Relaxed structures: R-3m Sb(0001) on P-1 CaGe2O5(10-1)

5 cells of Sb(0001) on 2 of CaGe2O5(10-1), with [10-10] along [111]; the film is strained by +0.2% and −4.0% in the plane and +2.6% along its normal. The learned potential PET-MAD placed the film on the substrate, for up to three pairs of terminations. DFT then relaxed up to 6 Å on each side of the interface, with the rest of the substrate held and the rest of the film rigid, and the same atoms of each slab alone.

The interface (Ca16Ge32O80Sb40), relaxed in r2SCAN+rVV10:
168
Lattice="2.1756 7.0681 0 -11.0514 0 0 0 0 48" pbc="T T F"
O -4.756 5.581 7.26
O 0.77 5.581 7.26
O -8.141 1.127 7.423
O -2.615 1.127 7.423
O -7.644 5.849 7.378
O -2.118 5.849 7.378
Ge -6.106 6.488 7.904
Ge -0.58 6.488 7.904
O -5.486 3.049 8.111
O 0.04 3.049 8.111
Ge -6.961 2.234 8.231
Ge -1.435 2.234 8.231
Ge -8.945 5.036 8.257
Ge -3.419 5.036 8.257
O -8.248 3.445 8.788
O -2.722 3.445 8.788
O -6.331 1.014 9.385
O -0.805 1.014 9.385
O -6.326 6.501 9.672
O -0.8 6.501 9.672
Ca -9.797 1.926 9.924
Ca -4.272 1.926 9.924
O -3.844 5.49 9.906
O 1.682 5.49 9.906
Ge -4.787 6.972 10.679
Ge 0.738 6.972 10.679
Ca -7.537 5.141 11.199
Ca -2.011 5.141 11.199
O -7.961 1.228 11.449
O -2.435 1.228 11.449
O -10.793 0.244 11.519
O -5.267 0.244 11.519
O -9.054 3.438 11.921
O -3.528 3.438 11.921
O -6.37 3.247 12.054
O -0.844 3.247 12.054
O -5.361 5.8 12.121
O 0.165 5.8 12.121
Ge -4.971 4.145 12.603
Ge 0.554 4.145 12.603
Ge -7.815 2.271 12.924
Ge -2.289 2.271 12.924
Ge -10.658 0.397 13.244
Ge -5.132 0.397 13.244
O -9.251 1.302 13.762
O -3.726 1.302 13.762
O -8.108 5.821 13.776
O -2.583 5.821 13.776
O -6.57 1.145 13.904
O -1.044 1.145 13.904
O -4.835 4.282 14.348
O 0.691 4.282 14.348
O -7.764 3.316 14.417
O -2.238 3.316 14.417
Ca -5.891 6.531 14.733
Ca -0.365 6.531 14.733
Ge -8.697 4.644 15.236
Ge -3.171 4.644 15.236
Ca -5.977 2.757 15.739
Ca -0.452 2.757 15.739
O -7.034 5.007 16.125
O -1.508 5.007 16.125
O -4.105 5.973 16.055
O 1.421 5.973 16.055
O -7.474 1.075 16.569
O -1.948 1.075 16.569
O -10.318 0.918 16.71
O -4.792 0.918 16.71
O -9.286 3.467 16.697
O -3.76 3.467 16.697
Ge -8.911 1.823 17.228
Ge -3.386 1.823 17.228
Ge -4.053 7.017 17.549
Ge 1.472 7.017 17.549
Ge -6.897 5.143 17.869
Ge -1.371 5.143 17.869
O -6.523 3.499 18.401
O -0.997 3.499 18.401
O -5.49 6.048 18.387
O 0.035 6.048 18.387
O -8.334 5.891 18.529
O -2.809 5.891 18.529
O -6.178 0.993 19.042
O -0.652 0.993 19.042
O -8.775 1.96 18.973
O -3.249 1.96 18.973
Ca -4.305 4.209 19.358
Ca 1.22 4.209 19.358
Ge -7.124 2.313 19.856
Ge -1.59 2.313 19.864
Ca -9.943 0.424 20.384
Ca -4.403 0.434 20.367
O -5.475 2.745 20.737
O 0.049 2.748 20.744
O -8.065 3.62 20.713
O -2.546 3.616 20.707
O 1.749 5.743 21.212
O -3.752 5.763 21.197
O -7.687 1.113 21.265
O -2.149 1.114 21.299
O -6.619 5.662 21.421
O -1.103 5.688 21.396
Ge -5.173 6.557 21.832
Ge 0.347 6.55 21.881
Ge -8.067 4.641 22.213
Ge -2.501 4.654 22.192
Ge -5.311 2.846 22.468
Ge 0.211 2.795 22.487
O -10.389 1.1 22.769
O -4.866 1.159 22.814
O -9.423 3.606 23.092
O -3.905 3.665 23.084
O -6.741 3.527 23.235
O -1.211 3.568 23.195
O -4.956 6.736 23.56
O 0.521 6.697 23.613
O -8.098 5.647 23.732
O -2.526 5.656 23.733
Ca -8.161 1.786 24.208
Ca -2.605 1.812 24.151
Ge -5.321 0.197 24.299
Ge -10.841 0.232 24.354
Ca -6.2 5.35 24.83
Ca -0.67 5.303 24.936
O -0.679 1.511 25.133
O -9.353 0.235 25.343
O -3.832 0.277 25.341
O -6.274 1.26 25.329
Sb -5.006 0.859 27.503
Sb -8.929 2.245 27.581
Sb 1.189 6.38 27.642
Sb -1.962 3.643 27.666
Sb -5.863 5.043 27.941
Sb -0.28 1.749 29.052
Sb -7.335 0.458 29.247
Sb -1.227 6.018 29.179
Sb -4.287 3.117 29.317
Sb -8.34 4.54 29.28
Sb -2.708 1.287 31.584
Sb -6.701 2.713 31.579
Sb 0.344 4.133 31.552
Sb -3.627 5.519 31.553
Sb -7.599 6.953 31.554
Sb -5.111 0.838 33.107
Sb -9.097 2.251 33.107
Sb -2.031 3.665 33.107
Sb -6.016 5.079 33.107
Sb 1.05 6.492 33.107
Sb -7.443 0.369 35.429
Sb -0.378 1.783 35.429
Sb -4.363 3.197 35.429
Sb -8.348 4.61 35.429
Sb -1.283 6.024 35.429
Sb -2.77 1.312 36.959
Sb -6.755 2.725 36.959
Sb 0.311 4.139 36.959
Sb -3.675 5.553 36.959
Sb -7.66 6.966 36.959
Sb -5.191 0.85 39.339
Sb -9.177 2.263 39.339
Sb -2.111 3.677 39.339
Sb -6.096 5.09 39.339
Sb 0.97 6.504 39.339
Sb -7.582 0.38 40.879
Sb -0.516 1.794 40.879
Sb -4.502 3.207 40.879
Sb -8.487 4.621 40.879
Sb -1.421 6.034 40.879

The strained slab of R-3m Sb(0001) alone (Sb40), relaxed in r2SCAN+rVV10:
40
Lattice="2.1756 7.0681 0 -11.0514 0 0 0 0 26.88" pbc="T T F"
Sb -4.971 0.724 6.835
Sb -8.957 2.138 6.835
Sb -1.891 3.551 6.835
Sb -5.876 4.965 6.835
Sb 1.189 6.378 6.835
Sb -7.356 0.264 8.378
Sb -0.29 1.677 8.378
Sb -4.275 3.091 8.378
Sb -8.261 4.504 8.378
Sb -1.195 5.918 8.378
Sb -2.72 1.216 10.744
Sb -6.705 2.629 10.744
Sb 0.36 4.043 10.744
Sb -3.625 5.456 10.744
Sb -7.61 6.87 10.744
Sb -5.112 0.758 12.281
Sb -9.097 2.172 12.281
Sb -2.031 3.585 12.281
Sb -6.016 4.999 12.281
Sb 1.049 6.412 12.281
Sb -7.444 0.29 14.603
Sb -0.378 1.703 14.603
Sb -4.363 3.117 14.603
Sb -8.349 4.53 14.603
Sb -1.283 5.944 14.603
Sb -2.77 1.232 16.133
Sb -6.756 2.646 16.133
Sb 0.31 4.059 16.133
Sb -3.675 5.473 16.133
Sb -7.661 6.886 16.133
Sb -5.192 0.77 18.513
Sb -9.177 2.183 18.513
Sb -2.111 3.597 18.513
Sb -6.097 5.011 18.513
Sb 0.969 6.424 18.513
Sb -7.583 0.3 20.053
Sb -0.517 1.714 20.053
Sb -4.502 3.127 20.053
Sb -8.488 4.541 20.053
Sb -1.422 5.955 20.053

The interface (Ca16Ge32O80Sb40), relaxed in r2SCAN+rVV10:
168
Lattice="2.1756 7.0681 0 -11.0514 0 0 0 0 48" pbc="T T F"
O -10.273 1.974 7.34
O -4.748 1.974 7.34
O -7.835 0.738 7.544
O -2.309 0.738 7.544
Ca -5.684 3.921 7.861
Ca -0.159 3.921 7.861
Ge -8.792 1.95 8.322
Ge -3.266 1.95 8.322
Ca -5.926 0.457 8.559
Ca -0.4 0.457 8.559
O -9.317 3.626 8.939
O -3.791 3.626 8.939
O -6.898 2.581 9.112
O -1.372 2.581 9.112
O -5.133 5.723 9.477
O 0.393 5.723 9.477
O -7.959 5.636 9.58
O -2.434 5.636 9.58
O -9.219 1.094 9.917
O -3.694 1.094 9.917
Ge -6.561 6.472 10.199
Ge -1.036 6.472 10.199
Ge -9.347 4.631 10.48
Ge -3.821 4.631 10.48
Ge -6.7 2.732 10.835
Ge -1.174 2.732 10.835
O -5.247 3.61 11.289
O 0.278 3.61 11.289
O -6.378 1.099 11.399
O -0.852 1.099 11.399
O -8.111 3.534 11.487
O -2.585 3.534 11.487
O -6.394 6.535 11.939
O -0.869 6.535 11.939
O -3.797 5.671 11.97
O 1.728 5.671 11.97
Ca -9.641 1.787 12.309
Ca -4.116 1.787 12.309
Ge -4.757 6.966 12.82
Ge 0.769 6.966 12.82
Ca -7.563 5.08 13.323
Ca -2.037 5.08 13.323
O -7.866 1.227 13.639
O -2.34 1.227 13.639
O -10.795 0.261 13.709
O -5.269 0.261 13.709
O -9.059 3.397 14.153
O -3.534 3.397 14.153
O -6.378 3.24 14.294
O -0.852 3.24 14.294
O -5.345 5.789 14.281
O 0.18 5.789 14.281
Ge -4.971 4.145 14.812
Ge 0.554 4.145 14.812
Ge -7.815 2.271 15.133
Ge -2.289 2.271 15.133
Ge -10.658 0.397 15.454
Ge -5.132 0.397 15.454
O -9.251 1.302 15.972
O -3.726 1.302 15.972
O -8.108 5.821 15.985
O -2.583 5.821 15.985
O -6.57 1.145 16.113
O -1.044 1.145 16.113
O -7.764 3.316 16.627
O -2.238 3.316 16.627
O -4.835 4.282 16.557
O 0.691 4.282 16.557
Ca -5.891 6.531 16.943
Ca -0.365 6.531 16.943
Ge -8.697 4.644 17.446
Ge -3.171 4.644 17.446
Ca -5.977 2.757 17.948
Ca -0.452 2.757 17.948
O -7.034 5.007 18.334
O -1.508 5.007 18.334
O -4.105 5.973 18.265
O 1.421 5.973 18.265
O -7.474 1.075 18.778
O -1.948 1.075 18.778
O -10.318 0.918 18.919
O -4.792 0.918 18.919
O -9.286 3.467 18.906
O -3.76 3.467 18.906
Ge -8.911 1.823 19.438
Ge -3.386 1.823 19.438
Ge -4.053 7.017 19.758
Ge 1.472 7.017 19.758
Ge -6.915 5.137 20.075
Ge -1.374 5.146 20.08
O -6.52 3.495 20.587
O -0.972 3.516 20.635
O -5.509 6.047 20.603
O 0.03 6.061 20.596
O -2.818 5.88 20.747
O -8.348 5.879 20.754
O -6.142 1.019 21.22
O -0.597 1.028 21.236
O -8.788 1.965 21.177
O -3.242 1.955 21.169
Ca -4.333 4.183 21.471
Ca 1.169 4.22 21.571
Ge -7.122 2.279 22.064
Ge -1.585 2.27 22.091
Ca -9.898 0.429 22.59
Ca -4.387 0.493 22.598
O -8.023 3.724 22.772
O -2.535 3.685 22.777
O -5.465 2.737 22.98
O 0.047 2.708 23.115
O -7.734 1.104 23.419
O -2.199 1.132 23.449
O -3.73 5.984 23.544
O 1.792 5.933 23.58
O -1.132 5.834 23.728
O -6.708 5.864 23.989
Ge -2.513 4.696 24.2
Ge -8.055 4.609 24.29
Ge -5.159 6.731 24.422
Ge 0.343 6.719 24.407
Ge -5.373 2.994 24.721
Ge 0.094 3.11 24.835
O -4.034 4.071 25.15
O -6.921 3.567 25.322
O -9.504 4.011 25.276
O -1.4 3.877 25.417
O -5.079 1.421 25.453
O 0.229 1.622 25.797
Sb -6.51 0.776 26.882
Sb -0.285 6.465 27.323
Sb -3.404 3.487 27.578
Sb -7.39 5.063 27.673
Sb 0.612 2.05 27.76
Sb -2.878 6.069 28.706
Sb -5.847 3.047 29.023
Sb -8.643 0.224 29.134
Sb -1.853 1.59 29.148
Sb 1.216 4.659 29.084
Sb -4.251 1.197 31.443
Sb -8.222 2.627 31.438
Sb -1.154 4.025 31.438
Sb -5.148 5.385 31.366
Sb 1.958 6.844 31.362
Sb -6.627 0.74 32.97
Sb 0.439 2.153 32.97
Sb -3.547 3.567 32.97
Sb -7.532 4.981 32.97
Sb -0.466 6.394 32.97
Sb -8.96 0.271 35.292
Sb -1.894 1.685 35.292
Sb -5.879 3.099 35.292
Sb 1.187 4.512 35.292
Sb -2.799 5.926 35.292
Sb -4.286 1.214 36.822
Sb -8.271 2.627 36.822
Sb -1.205 4.041 36.822
Sb -5.191 5.455 36.822
Sb 1.875 6.868 36.822
Sb -6.707 0.752 39.202
Sb 0.358 2.165 39.202
Sb -3.627 3.579 39.202
Sb -7.612 4.992 39.202
Sb -0.546 6.406 39.202
Sb -9.098 0.282 40.742
Sb -2.033 1.696 40.742
Sb -6.018 3.109 40.742
Sb 1.048 4.523 40.742
Sb -2.937 5.936 40.742
